Relaxed point defects in Ba2ZnGa (P21/m)

Each is one defect in a periodic cell, named by the atoms that it adds and removes. Nearby atoms may have rearranged, and its site needn't be the most stable one. Unless it was free, the lattice is the bulk crystal's, which may come from another functional.

One interstitial B atom (BBa32Ga16Zn16, net moment 7.9 μB), relaxed in r2SCAN with the lattice free:
65
Lattice="-10.8137 0 -9.8211 12.3254 -9.2201 0.1053 -12.3252 -9.2202 -0.1054" pbc="T T T"
Ba -8.938 -10.375 -9.263
Ba -15.607 -10.375 -9.178
Ba -9.275 -14.937 -9.12
Ba -15.449 -5.811 -9.136
Ba -9.275 -5.812 -9.12
Ba -9.326 -1.154 -9.145
Ba -3.103 -10.374 -9.017
Ba -3.124 -5.718 -9.031
Ga -11.848 -10.375 -7.847
Ga -18.646 -10.375 -7.604
Ga -6.207 -14.99 -7.522
Ga -12.413 -14.795 -7.537
Ga -0.049 -10.374 -7.452
Ga -12.413 -5.954 -7.537
Ga -6.207 -5.76 -7.522
Ga -6.088 -10.375 -7.427
Zn -7.029 -17.276 -7.147
Zn -6.941 -12.671 -7.142
Zn -13.271 -12.45 -7.115
Zn -13.271 -8.299 -7.115
Zn -6.941 -8.078 -7.142
Zn -7.03 -3.473 -7.147
Zn -0.865 -12.752 -7.047
Zn -0.865 -7.996 -7.047
B -13.739 -10.375 -6.89
Ba -10.096 -12.625 -5.772
Ba -16.282 -8.194 -5.763
Ba -10.096 -8.124 -5.772
Ba -10.113 -3.496 -5.762
Ba 2.212 -8.032 -5.656
Ba -3.956 -3.335 -5.658
Ba -3.908 -12.704 -5.631
Ba -3.908 -8.045 -5.631
Ba -6.905 -14.989 -4.153
Ba -6.905 -5.761 -4.153
Ba -0.777 -15.011 -4.069
Ba -6.886 -10.375 -4.112
Ba -0.747 -10.374 -4.099
Ba -0.777 -5.738 -4.069
Ba -13.183 -10.375 -3.996
Ba 5.343 -10.374 -4.008
Zn -10.021 -10.375 -2.741
Zn 2.296 -10.374 -2.734
Zn -10.015 -5.781 -2.739
Zn -3.867 -14.974 -2.638
Zn -3.828 -10.375 -2.617
Zn -3.867 -5.775 -2.638
Zn 2.31 -5.748 -2.634
Zn -3.946 -1.154 -2.578
Ga -10.854 -8.072 -2.379
Ga -4.661 -12.672 -2.254
Ga 1.562 -12.688 -2.28
Ga -4.661 -8.077 -2.254
Ga 1.562 -8.061 -2.28
Ga -4.636 -3.477 -2.269
Ga 1.471 -3.457 -2.273
Ga 7.69 -8.052 -2.164
Ba -7.806 -12.689 -0.758
Ba -7.806 -8.06 -0.758
Ba 4.648 -12.715 -0.659
Ba -1.542 -12.626 -0.664
Ba -1.542 -8.123 -0.664
Ba 4.648 -8.033 -0.659
Ba -1.593 -17.232 -0.626
Ba -1.593 -3.517 -0.626
